Relaxed surfaces of CsAu (Pm-3m)

Miller indices refer to the conventional cell with roughly a = 4.3 Å. A slab's termination, or an adsorbate's site, needn't be the most stable one. Unless it was free, the lattice is the bulk crystal's, which may come from another functional.

A (111) slab with Cs beyond the crystal's formula (5 Au and 6 Cs atoms, net moment 0.5 μB), relaxed in r2SCAN+rVV10:
11
Lattice="5.9343 0 0 2.9671 5.1392 0 0 0 28.4932" pbc="T T F"
Cs 0 0 8.155
Au 2.967 1.713 9.332
Cs 5.934 3.426 10.719
Au 0 0 11.755
Cs 2.967 1.713 13.052
Au 5.934 3.426 14.247
Cs 0 0 15.442
Au 2.967 1.713 16.739
Cs 5.934 3.426 17.774
Au 0 0 19.161
Cs 2.967 1.713 20.338

A (111) slab with Cs2 beyond the crystal's formula (10 Au and 12 Cs atoms, net moment 1.1 μB), relaxed in r2SCAN+rVV10:
22
Lattice="5.9343 0 0 0 10.2784 0 0 0 30.9159" pbc="T T F"
Cs 0 10.043 7.97
Au 2.967 8.761 9.426
Cs 0 6.736 10.523
Cs 2.967 1.829 10.709
Au 0 0.002 11.556
Au 2.967 5.17 11.895
Cs 2.967 8.608 13.01
Cs 0 3.414 13.201
Au 0 6.866 14.13
Au 2.967 1.703 14.278
Cs 0 0 15.458
Cs 2.967 5.139 15.458
Au 2.967 8.575 16.638
Au 0 3.412 16.786
Cs 0 6.864 17.715
Cs 2.967 1.671 17.906
Au 2.967 5.109 19.021
Au 0 10.276 19.36
Cs 2.967 8.449 20.206
Cs 0 3.542 20.393
Au 2.967 1.518 21.49
Cs 0 0.236 22.945

A (111) slab with Cs4 beyond the crystal's formula (10 Au and 14 Cs atoms), relaxed in r2SCAN+rVV10:
24
Lattice="5.9343 0 0 0 10.2784 0 0 0 30.9159" pbc="T T F"
Cs 0 0.177 7.818
Cs 2.967 4.893 7.954
Au 0 3.409 9.4
Cs 2.967 1.744 10.75
Cs 0 6.804 10.721
Au 0 10.269 11.637
Au 2.967 5.146 11.685
Cs 0 3.422 13.06
Cs 2.967 8.569 13.073
Au 2.967 1.711 14.27
Au 0 6.854 14.256
Cs 0 0 15.458
Cs 2.967 5.139 15.458
Au 2.967 8.568 16.646
Au 0 3.425 16.66
Cs 2.967 1.709 17.842
Cs 0 6.857 17.856
Au 2.967 5.133 19.231
Au 0 0.009 19.279
Cs 0 3.474 20.195
Cs 2.967 8.534 20.166
Au 0 6.87 21.516
Cs 2.967 5.386 22.962
Cs 0 10.102 23.098

A (111) slab with Cs4 beyond the crystal's formula (10 Au and 14 Cs atoms, net moment 0.2 μB), relaxed in r2SCAN+rVV10:
24
Lattice="5.9343 0 0 0 10.2784 0 0 0 33.3385" pbc="T T F"
Cs 0 10.249 7.698
Cs 0 6.647 10.534
Cs 2.967 1.886 10.733
Au 0 10.259 11.477
Au 2.967 5.181 11.966
Cs 2.967 8.613 13.019
Cs 0 3.388 13.208
Au 0 6.831 14.091
Au 2.967 1.722 14.302
Cs 0 10.241 15.397
Cs 2.967 5.168 15.554
Au 2.967 8.629 16.615
Au 0 3.363 16.723
Cs 0 6.824 17.785
Cs 2.967 1.75 17.941
Au 0 10.269 19.037
Au 2.967 5.161 19.247
Cs 2.967 8.603 20.13
Cs 0 3.378 20.319
Au 0 6.811 21.372
Au 2.967 1.733 21.861
Cs 0 10.106 22.606
Cs 2.967 5.345 22.805
Cs 2.967 1.742 25.641

A (111) slab (12 Au and 12 Cs atoms), relaxed in r2SCAN+rVV10:
24
Lattice="5.9343 0 0 0 10.2784 0 0 0 30.9159" pbc="T T F"
Au 0 10.261 8.376
Cs 2.967 8.725 9.214
Cs 0 3.272 9.302
Au 0 6.756 10.554
Au 2.967 1.807 10.707
Cs 0 10.236 11.848
Cs 2.967 5.179 11.899
Au 0 3.407 12.975
Au 2.967 8.582 13.015
Cs 0 6.845 14.23
Cs 2.967 1.719 14.278
Au 2.967 5.165 15.46
Au 0 10.253 15.456
Cs 0 3.42 16.638
Cs 2.967 8.573 16.686
Au 2.967 1.732 17.941
Au 0 6.836 17.901
Cs 0 10.239 19.017
Cs 2.967 5.182 19.068
Au 0 3.332 20.209
Au 2.967 8.662 20.362
Cs 2.967 1.867 21.614
Cs 0 6.693 21.701
Au 2.967 5.157 22.54

A (111) slab (12 Au and 12 Cs atoms), relaxed in r2SCAN+rVV10:
24
Lattice="5.9343 0 0 0 10.2784 0 0 0 30.9159" pbc="T T F"
Cs 0 0.03 8.213
Au 2.967 8.791 9.351
Au 0 3.233 9.477
Cs 0 6.657 10.44
Cs 2.967 1.877 10.739
Au 0 10.221 11.742
Au 2.967 5.203 11.923
Cs 2.967 8.589 12.978
Cs 0 3.41 13.118
Au 0 6.865 14.136
Au 2.967 1.697 14.318
Cs 0 0 15.458
Cs 2.967 5.139 15.458
Au 2.967 8.581 16.598
Au 0 3.413 16.779
Cs 0 6.868 17.798
Cs 2.967 1.689 17.938
Au 2.967 5.076 18.993
Au 0 0.057 19.174
Cs 2.967 8.401 20.177
Cs 0 3.621 20.476
Au 0 7.045 21.438
Au 2.967 1.488 21.565
Cs 0 10.249 22.703
